Relaxed structures: Im-3m Nb(110) on I4/mcm Ta2B(211)

9 cells of Nb(110) on 2 of Ta2B(211), with [1-10] along [1-1-1]; the film is strained by +2.7% and +0.1% in the plane and −2.2% along its normal. The learned potential PET-MAD placed the film on the substrate, for up to three pairs of terminations. DFT then relaxed up to 6 Å on each side of the interface, with the rest of the substrate held and the rest of the film rigid, and the same atoms of each slab alone.

The interface (B24Nb45Ta48), relaxed in r2SCAN+rVV10:
117
Lattice="4.748 0 0 -2.0308 14.9494 0 0 0 38.4" pbc="T T F"
B 0.86 3.3 7.665
B -0.155 10.775 7.665
Ta 3.201 3.808 7.847
Ta 3.277 7.02 7.759
Ta 2.186 11.283 7.847
Ta 2.262 14.495 7.759
Ta 2.046 1.263 8.01
Ta 1.031 8.738 8.01
B -0.197 1.941 8.328
Ta 0.878 5.661 8.264
B -1.213 9.415 8.328
Ta -0.138 13.136 8.264
B 1.953 7.215 9.772
B 0.937 14.69 9.772
Ta 0.836 3.442 9.957
Ta -0.18 10.917 9.957
Ta 0.656 0.337 10.174
Ta 3.276 5.224 10.209
Ta -0.359 7.812 10.174
Ta 2.26 12.699 10.209
Ta 3.17 2.156 10.529
Ta 2.155 9.631 10.529
B 0.964 5.833 10.674
B -0.051 13.308 10.674
B -0.477 3.794 12.002
B -1.493 11.269 12.002
Ta 2.058 7.363 12.159
Ta 1.043 14.838 12.159
Ta 0.737 1.778 12.495
Ta 1.981 4.268 12.493
Ta -0.279 9.253 12.495
Ta 0.965 11.743 12.493
Ta -0.354 6.177 12.874
Ta -1.369 13.652 12.874
B 3.111 2.149 13.063
B 2.095 9.623 13.063
B 1.866 0.399 14.203
B 0.851 7.874 14.203
Ta -0.433 3.845 14.392
Ta -1.448 11.32 14.392
Ta 4.25 0.795 14.762
Ta 2.015 5.748 14.792
Ta 3.22 8.264 14.776
Ta 1.016 13.223 14.765
Ta 1.912 2.679 15.125
Ta 0.886 10.147 15.117
B -0.325 6.213 15.295
B -1.301 13.711 15.256
B 3.017 4.241 16.602
B 2 11.705 16.581
Ta 1.859 0.39 16.698
Ta 0.802 7.859 16.723
Ta -0.309 12.254 17.019
Ta 4.321 2.229 17.067
Ta 0.697 4.789 17.063
Ta 3.276 9.703 17.066
Ta 2.163 14.096 17.309
Ta 3.126 6.631 17.398
B 2.031 2.804 17.508
B 0.991 10.289 17.498
B 0.53 0.672 18.819
B -0.564 8.168 18.895
Ta 3.07 4.359 19.058
Ta 2.045 11.892 19.055
Ta 2.99 1.273 19.327
Ta 1.879 8.811 19.337
Ta -0.239 13.689 19.317
Ta 0.764 6.216 19.405
Ta 0.662 3.003 19.519
Ta -0.396 10.542 19.504
B 2.237 14.276 19.58
B 3.191 6.831 19.788
Nb 0.943 0.623 21.378
Nb -0.565 8.552 21.4
Nb 3.859 5.484 21.723
Nb 1.813 10.437 21.675
Nb -0.655 12.126 21.714
Nb 1.526 13.804 21.689
Nb 3.448 2.39 21.774
Nb 1.715 7.131 21.817
Nb 1.322 3.985 21.881
Nb -0.701 10.433 23.923
Nb -0.794 13.766 23.914
Nb 3.623 0.472 23.964
Nb 1.267 2.071 24
Nb -0.795 7.152 24.015
Nb 1.62 8.811 23.978
Nb 1.636 12.076 23.992
Nb 3.734 3.766 24.053
Nb 1.467 5.459 24.063
Nb 1.342 0.443 26.242
Nb 3.754 2.104 26.242
Nb 1.418 3.765 26.242
Nb 3.83 5.426 26.242
Nb 1.494 7.087 26.242
Nb -0.842 8.749 26.242
Nb 1.57 10.41 26.242
Nb -0.766 12.071 26.242
Nb 1.647 13.732 26.242
Nb 3.715 0.441 28.546
Nb 1.379 2.102 28.546
Nb 3.791 3.763 28.546
Nb 1.455 5.424 28.546
Nb -0.881 7.085 28.546
Nb 1.532 8.746 28.546
Nb -0.804 10.407 28.546
Nb 1.608 12.068 28.546
Nb -0.728 13.729 28.546
Nb 1.343 0.435 30.729
Nb 3.755 2.096 30.729
Nb 1.419 3.758 30.729
Nb 3.831 5.419 30.729
Nb 1.495 7.08 30.729
Nb -0.841 8.741 30.729
Nb 1.571 10.402 30.729
Nb -0.764 12.063 30.729
Nb 1.648 13.724 30.729

The strained slab of Im-3m Nb(110) alone (Nb45), relaxed in r2SCAN+rVV10:
45
Lattice="4.748 0 0 -2.0308 14.9494 0 0 0 22.4" pbc="T T F"
Nb 1.302 0.462 6.746
Nb 3.717 2.122 6.747
Nb 1.381 3.783 6.745
Nb 3.794 5.444 6.747
Nb 1.458 7.105 6.745
Nb -0.878 8.765 6.746
Nb 1.536 10.427 6.746
Nb -0.799 12.088 6.746
Nb 1.614 13.749 6.747
Nb 3.679 0.465 8.925
Nb 1.342 2.126 8.925
Nb 3.755 3.787 8.925
Nb 1.42 5.448 8.925
Nb -0.915 7.109 8.925
Nb 1.497 8.77 8.925
Nb -0.838 10.431 8.925
Nb 1.574 12.092 8.925
Nb -0.763 13.753 8.925
Nb 1.305 0.469 11.201
Nb 3.717 2.13 11.201
Nb 1.381 3.791 11.201
Nb 3.793 5.452 11.201
Nb 1.458 7.113 11.201
Nb -0.878 8.774 11.201
Nb 1.534 10.435 11.201
Nb -0.802 12.096 11.201
Nb 1.61 13.757 11.201
Nb 3.678 0.466 13.505
Nb 1.342 2.127 13.505
Nb 3.755 3.788 13.505
Nb 1.419 5.449 13.505
Nb -0.917 7.11 13.505
Nb 1.495 8.771 13.505
Nb -0.841 10.432 13.505
Nb 1.571 12.093 13.505
Nb -0.765 13.754 13.505
Nb 1.306 0.461 15.687
Nb 3.718 2.122 15.687
Nb 1.382 3.783 15.687
Nb 3.795 5.444 15.687
Nb 1.459 7.105 15.687
Nb -0.877 8.766 15.687
Nb 1.535 10.427 15.687
Nb -0.801 12.088 15.687
Nb 1.611 13.749 15.687
